Relaxed structures from a DFT study of the reaction H2O(g) → OH* + H* (dissociative adsorption) at the two atoms of one dimer (bare Ge and bare Ge) on otherwise H-covered Ge(001)-2×1

They can include metastable forms and reference structures, such as a clean host or a free molecule. Learned potentials proposed many of the starting structures, and made any amorphous part.

A slab (Ge112H48O), relaxed in r2SCAN+rVV10 with the first 64 atoms held:
161
Lattice="16.001 0 0 0 16.001 0 0 0 25" pbc="T T F"
H 2 0.829 6
H 6 0.829 6
H 10.001 0.829 6
H 14.001 0.829 6
H 2 3.171 6
H 6 3.171 6
H 10.001 3.171 6
H 14.001 3.171 6
H 2 4.829 6
H 6 4.829 6
H 10.001 4.829 6
H 14.001 4.829 6
H 2 7.171 6
H 6 7.171 6
H 10.001 7.171 6
H 14.001 7.171 6
H 2 8.83 6
H 6 8.83 6
H 10.001 8.83 6
H 14.001 8.83 6
H 2 11.172 6
H 6 11.172 6
H 10.001 11.172 6
H 14.001 11.172 6
H 2 12.83 6
H 6 12.83 6
H 10.001 12.83 6
H 14.001 12.83 6
H 2 15.172 6
H 6 15.172 6
H 10.001 15.172 6
H 14.001 15.172 6
Ge 2 2 7
Ge 6 2 7
Ge 10.001 2 7
Ge 14.001 2 7
Ge 2 6 7
Ge 6 6 7
Ge 10.001 6 7
Ge 14.001 6 7
Ge 2 10.001 7
Ge 6 10.001 7
Ge 10.001 10.001 7
Ge 14.001 10.001 7
Ge 2 14.001 7
Ge 6 14.001 7
Ge 10.001 14.001 7
Ge 14.001 14.001 7
Ge 0 2 8.414
Ge 4 2 8.414
Ge 8.001 2 8.414
Ge 12.001 2 8.414
Ge 0 6 8.414
Ge 4 6 8.414
Ge 8.001 6 8.414
Ge 12.001 6 8.414
Ge 0 10.001 8.414
Ge 4 10.001 8.414
Ge 8.001 10.001 8.414
Ge 12.001 10.001 8.414
Ge 0 14.001 8.414
Ge 4 14.001 8.414
Ge 8.001 14.001 8.414
Ge 12.001 14.001 8.414
Ge 4.032 0 9.824
Ge 7.972 0 9.823
Ge 12.034 -0.001 9.823
Ge 15.969 0 9.821
Ge 4.027 4 9.821
Ge 7.972 4.001 9.824
Ge 12.032 4.001 9.825
Ge 15.962 4.002 9.825
Ge 4.027 8 9.82
Ge 7.975 8 9.82
Ge 12.038 7.999 9.825
Ge 15.963 8 9.823
Ge 4.027 12.001 9.82
Ge 7.973 12 9.822
Ge 12.034 12 9.823
Ge 15.963 12 9.825
Ge 2 0 11.149
Ge 1.995 3.999 11.148
Ge 1.996 8 11.146
Ge 10.004 7.998 11.149
Ge 1.996 12.001 11.148
Ge 10.003 0 11.152
Ge 10.002 4.003 11.157
Ge 10.004 12 11.152
Ge 6.003 0 11.321
Ge 14.003 0 11.32
Ge 5.999 3.993 11.314
Ge 13.995 4.011 11.332
Ge 6.001 7.999 11.307
Ge 14.003 8 11.331
Ge 5.998 12.009 11.311
Ge 13.997 11.99 11.331
Ge 1.998 2 12.513
Ge 10.006 2 12.514
Ge 1.991 6 12.51
Ge 10.034 6.007 12.528
Ge 1.993 10 12.51
Ge 10.043 9.995 12.516
Ge 1.998 14 12.513
Ge 10.006 14 12.515
Ge 6.003 2 12.786
Ge 13.997 2.001 12.78
Ge 5.99 5.999 12.765
Ge 13.969 6.007 12.807
Ge 5.989 10.001 12.759
Ge 13.973 9.994 12.803
Ge 6.002 14.001 12.784
Ge 13.999 13.999 12.78
Ge 8.111 10.027 14.039
Ge 0.115 2.001 14.071
Ge 3.882 1.998 14.071
Ge 8.123 2 14.073
Ge 11.886 2.009 14.077
Ge 0.108 6.001 14.069
Ge 3.879 5.994 14.064
Ge 8.104 5.964 14.062
Ge 11.872 6.116 14.146
Ge 11.876 9.881 14.139
Ge 0.11 9.999 14.069
Ge 3.881 10.004 14.063
Ge 0.116 14 14.072
Ge 3.882 14.002 14.07
Ge 8.121 14.002 14.073
Ge 11.886 13.992 14.077
Ge 9.017 7.997 15.081
Ge 0.75 0 15.332
Ge 3.246 0 15.333
Ge 8.761 0 15.335
Ge 11.257 0 15.332
Ge 0.748 4.003 15.33
Ge 3.244 3.998 15.331
Ge 8.788 3.989 15.339
Ge 11.285 4.035 15.318
Ge 0.75 8 15.332
Ge 3.249 8 15.318
Ge 0.749 11.997 15.331
Ge 3.246 12.001 15.329
Ge 8.791 12.001 15.321
Ge 11.289 11.961 15.31
Ge 11.462 8.004 15.774
H 0.218 -0.001 16.776
H 3.784 0 16.775
H 8.222 -0.001 16.777
H 11.784 0 16.778
H 0.219 3.999 16.775
H 3.785 4.007 16.772
H 8.223 4.005 16.771
H 11.779 3.987 16.776
H 0.234 8 16.782
H 3.807 8.001 16.76
H 0.221 11.999 16.777
H 3.791 11.993 16.769
H 8.229 11.965 16.761
H 11.772 12.006 16.773
H 6.996 8.001 16.872
O 7.947 8.022 17.044
H 8.119 8.865 17.485

A slab (Ge112H48O), relaxed in r2SCAN+rVV10 with the first 64 atoms held:
161
Lattice="16.001 0 0 0 16.001 0 0 0 25" pbc="T T F"
H 2 0.829 6
H 6 0.829 6
H 10.001 0.829 6
H 14.001 0.829 6
H 2 3.171 6
H 6 3.171 6
H 10.001 3.171 6
H 14.001 3.171 6
H 2 4.829 6
H 6 4.829 6
H 10.001 4.829 6
H 14.001 4.829 6
H 2 7.171 6
H 6 7.171 6
H 10.001 7.171 6
H 14.001 7.171 6
H 2 8.83 6
H 6 8.83 6
H 10.001 8.83 6
H 14.001 8.83 6
H 2 11.172 6
H 6 11.172 6
H 10.001 11.172 6
H 14.001 11.172 6
H 2 12.83 6
H 6 12.83 6
H 10.001 12.83 6
H 14.001 12.83 6
H 2 15.172 6
H 6 15.172 6
H 10.001 15.172 6
H 14.001 15.172 6
Ge 2 2 7
Ge 6 2 7
Ge 10.001 2 7
Ge 14.001 2 7
Ge 2 6 7
Ge 6 6 7
Ge 10.001 6 7
Ge 14.001 6 7
Ge 2 10.001 7
Ge 6 10.001 7
Ge 10.001 10.001 7
Ge 14.001 10.001 7
Ge 2 14.001 7
Ge 6 14.001 7
Ge 10.001 14.001 7
Ge 14.001 14.001 7
Ge 0 2 8.414
Ge 4 2 8.414
Ge 8.001 2 8.414
Ge 12.001 2 8.414
Ge 0 6 8.414
Ge 4 6 8.414
Ge 8.001 6 8.414
Ge 12.001 6 8.414
Ge 0 10.001 8.414
Ge 4 10.001 8.414
Ge 8.001 10.001 8.414
Ge 12.001 10.001 8.414
Ge 0 14.001 8.414
Ge 4 14.001 8.414
Ge 8.001 14.001 8.414
Ge 12.001 14.001 8.414
Ge 4.033 0 9.824
Ge 7.972 0 9.823
Ge 12.034 0 9.822
Ge 15.97 0 9.821
Ge 4.027 3.999 9.82
Ge 7.971 4 9.822
Ge 12.035 4 9.821
Ge 15.965 4.001 9.823
Ge 4.028 8.001 9.821
Ge 7.974 8.001 9.821
Ge 12.038 8.001 9.825
Ge 15.965 8.001 9.822
Ge 4.028 12.001 9.821
Ge 7.97 12 9.824
Ge 12.031 11.999 9.825
Ge 15.964 12 9.824
Ge 2 0 11.148
Ge 1.997 4 11.147
Ge 10.004 3.998 11.148
Ge 1.997 8.002 11.146
Ge 1.997 12.001 11.148
Ge 10.003 0 11.151
Ge 10.004 8.003 11.15
Ge 9.999 11.997 11.156
Ge 6.003 0 11.322
Ge 14.003 0 11.318
Ge 5.998 3.994 11.312
Ge 13.999 4.008 11.327
Ge 6.002 8.004 11.311
Ge 14.005 8.001 11.328
Ge 5.998 12.006 11.316
Ge 13.997 11.993 11.327
Ge 1.999 2 12.511
Ge 10.006 2.001 12.514
Ge 1.994 6.001 12.508
Ge 10.043 6.002 12.512
Ge 1.994 10.001 12.511
Ge 10.029 9.995 12.531
Ge 1.999 14 12.511
Ge 10.007 14.001 12.513
Ge 6 2.001 12.784
Ge 14.001 2.001 12.777
Ge 5.985 6 12.762
Ge 13.98 6.004 12.796
Ge 5.987 10.003 12.772
Ge 13.978 9.997 12.799
Ge 6.002 14.001 12.786
Ge 14 14.001 12.778
Ge 8.11 5.969 14.035
Ge 0.116 2.001 14.07
Ge 3.881 1.999 14.07
Ge 8.121 1.998 14.073
Ge 11.889 2.006 14.073
Ge 0.11 6.003 14.065
Ge 3.877 6 14.066
Ge 11.885 6.109 14.127
Ge 11.883 9.897 14.131
Ge 0.11 10 14.066
Ge 3.877 10.002 14.07
Ge 8.097 10.042 14.074
Ge 0.116 14 14.069
Ge 3.882 14 14.071
Ge 8.124 14.004 14.072
Ge 11.888 13.994 14.073
Ge 9.022 8 15.058
Ge 0.751 0 15.33
Ge 3.246 -0.001 15.332
Ge 8.763 0.001 15.335
Ge 11.259 0 15.331
Ge 0.749 4.004 15.328
Ge 3.244 4 15.328
Ge 8.797 3.998 15.321
Ge 11.295 4.037 15.31
Ge 0.75 8.001 15.328
Ge 3.246 8 15.327
Ge 0.749 11.998 15.329
Ge 3.244 12.002 15.332
Ge 8.791 12.017 15.34
Ge 11.288 11.969 15.315
Ge 11.46 8.001 15.727
H 0.218 0 16.773
H 3.783 0.001 16.774
H 8.225 0.001 16.777
H 11.788 0.001 16.776
H 0.218 4.001 16.772
H 3.784 4.005 16.77
H 8.236 4.037 16.763
H 11.778 3.996 16.772
H 0.223 7.998 16.774
H 3.787 7.998 16.77
H 0.216 12.001 16.773
H 3.783 12 16.773
H 8.235 12.007 16.776
H 11.785 12.013 16.773
O 8.243 7.824 17.138
H 7.953 6.909 17.255
H 9.053 7.912 17.664

A slab (Ge112H48O), relaxed in r2SCAN+rVV10 with the first 64 atoms held:
161
Lattice="16.001 0 0 0 16.001 0 0 0 25" pbc="T T F"
H 2 0.829 6
H 6 0.829 6
H 10.001 0.829 6
H 14.001 0.829 6
H 2 3.171 6
H 6 3.171 6
H 10.001 3.171 6
H 14.001 3.171 6
H 2 4.829 6
H 6 4.829 6
H 10.001 4.829 6
H 14.001 4.829 6
H 2 7.171 6
H 6 7.171 6
H 10.001 7.171 6
H 14.001 7.171 6
H 2 8.83 6
H 6 8.83 6
H 10.001 8.83 6
H 14.001 8.83 6
H 2 11.172 6
H 6 11.172 6
H 10.001 11.172 6
H 14.001 11.172 6
H 2 12.83 6
H 6 12.83 6
H 10.001 12.83 6
H 14.001 12.83 6
H 2 15.172 6
H 6 15.172 6
H 10.001 15.172 6
H 14.001 15.172 6
Ge 2 2 7
Ge 6 2 7
Ge 10.001 2 7
Ge 14.001 2 7
Ge 2 6 7
Ge 6 6 7
Ge 10.001 6 7
Ge 14.001 6 7
Ge 2 10.001 7
Ge 6 10.001 7
Ge 10.001 10.001 7
Ge 14.001 10.001 7
Ge 2 14.001 7
Ge 6 14.001 7
Ge 10.001 14.001 7
Ge 14.001 14.001 7
Ge 0 2 8.414
Ge 4 2 8.414
Ge 8.001 2 8.414
Ge 12.001 2 8.414
Ge 0 6 8.414
Ge 4 6 8.414
Ge 8.001 6 8.414
Ge 12.001 6 8.414
Ge 0 10.001 8.414
Ge 4 10.001 8.414
Ge 8.001 10.001 8.414
Ge 12.001 10.001 8.414
Ge 0 14.001 8.414
Ge 4 14.001 8.414
Ge 8.001 14.001 8.414
Ge 12.001 14.001 8.414
Ge 4.033 0 9.824
Ge 7.972 0 9.823
Ge 12.033 -0.001 9.822
Ge 15.97 0 9.821
Ge 4.028 4 9.821
Ge 7.97 4.001 9.823
Ge 12.031 4.001 9.825
Ge 15.963 4.001 9.824
Ge 4.028 8 9.821
Ge 7.974 8 9.821
Ge 12.038 7.999 9.825
Ge 15.965 8 9.822
Ge 4.027 12.002 9.82
Ge 7.971 12.001 9.822
Ge 12.035 12.001 9.821
Ge 15.965 12 9.823
Ge 2 0.001 11.148
Ge 1.996 4 11.147
Ge 1.997 8 11.147
Ge 1.997 12.001 11.147
Ge 10.004 12.003 11.148
Ge 10.003 0 11.151
Ge 9.999 4.004 11.156
Ge 10.004 7.998 11.15
Ge 6.003 0 11.322
Ge 14.003 0 11.319
Ge 5.998 3.995 11.315
Ge 13.997 4.009 11.328
Ge 6.002 7.997 11.311
Ge 14.005 7.999 11.329
Ge 5.998 12.007 11.312
Ge 13.999 11.992 11.327
Ge 1.999 2.001 12.511
Ge 10.007 2 12.514
Ge 1.994 6 12.511
Ge 10.029 6.007 12.531
Ge 1.995 10 12.509
Ge 10.045 10.001 12.511
Ge 1.999 14.001 12.51
Ge 10.006 14 12.514
Ge 6.002 2 12.786
Ge 14 2 12.778
Ge 5.987 5.998 12.772
Ge 13.977 6.004 12.8
Ge 5.985 10.001 12.761
Ge 13.98 9.997 12.795
Ge 6 14 12.784
Ge 14.001 14 12.777
Ge 8.112 10.032 14.032
Ge 0.116 2.001 14.069
Ge 3.882 2 14.071
Ge 8.124 1.997 14.072
Ge 11.888 2.007 14.074
Ge 0.11 6.002 14.067
Ge 3.876 5.998 14.069
Ge 8.098 5.958 14.074
Ge 11.882 6.104 14.131
Ge 11.886 9.892 14.126
Ge 0.111 9.999 14.065
Ge 3.878 10.001 14.067
Ge 0.116 14.001 14.069
Ge 3.881 14.002 14.07
Ge 8.121 14.001 14.074
Ge 11.889 13.994 14.074
Ge 9.022 8.001 15.055
Ge 0.751 0 15.33
Ge 3.246 0 15.332
Ge 8.763 -0.002 15.335
Ge 11.259 0 15.331
Ge 0.749 4.003 15.329
Ge 3.244 3.999 15.332
Ge 8.791 3.983 15.34
Ge 11.288 4.032 15.315
Ge 0.75 8.001 15.329
Ge 3.246 8.001 15.327
Ge 0.749 11.998 15.328
Ge 3.244 12.001 15.328
Ge 8.797 12.001 15.32
Ge 11.296 11.963 15.309
Ge 11.46 8 15.728
H 0.218 -0.001 16.773
H 3.783 0 16.774
H 11.787 -0.001 16.777
H 0.216 3.999 16.773
H 3.783 4.003 16.773
H 8.234 3.993 16.776
H 11.783 3.991 16.774
H 0.223 8.002 16.774
H 3.789 8.003 16.769
H 0.218 12 16.772
H 3.782 12 16.771
H 8.236 11.961 16.762
H 11.779 12.006 16.772
H 8.225 15.999 16.778
O 8.237 8.206 17.127
H 7.934 9.121 17.217
H 9.048 8.145 17.656
